Relaxed crystal structures

LiMn3O2(BO3) (Pm), relaxed in r2SCAN+U:
{"group": "Pm", "cell": {"a": 7.337, "b": 3.32, "c": 5.259, "beta": 110.58}, "sites": [["Li", "1b", 0.3285, 0.5, 0.159], ["Mn", "1a", 0.2209, 0, 0.5915], ["Mn", "1b", 0.6256, 0.5, 0.8051], ["Mn", "1a", 0.7331, 0, 0.346], ["B", "1a", -0.0115, 0, -0.0091], ["O", "1a", -0.0219, 0, 0.2449], ["O", "1a", 0.1612, 0, 0.9498], ["O", "1b", 0.3595, 0.5, 0.5412], ["O", "1b", 0.5949, 0.5, 0.1691], ["O", "1a", 0.8062, 0, 0.7715]]}

LiMn3O2(BO3) (Ama2), relaxed in r2SCAN+U:
{"group": "Ama2", "cell": {"a": 6.732, "b": 13.719, "c": 5.233}, "sites": [["Li", "4b", 0.25, 0.175, 0], ["Mn", "4b", 0.75, 0.1775, 0.9951], ["Mn", "8c", -0.0003, 0.123, 0.4831], ["B", "4a", 0, 0, 0.0006], ["O", "4a", 0, 0, 0.2613], ["O", "8c", 0.9952, 0.0887, 0.8725], ["O", "4b", 0.25, 0.1879, 0.3644], ["O", "4b", 0.75, 0.1938, 0.3759]]}
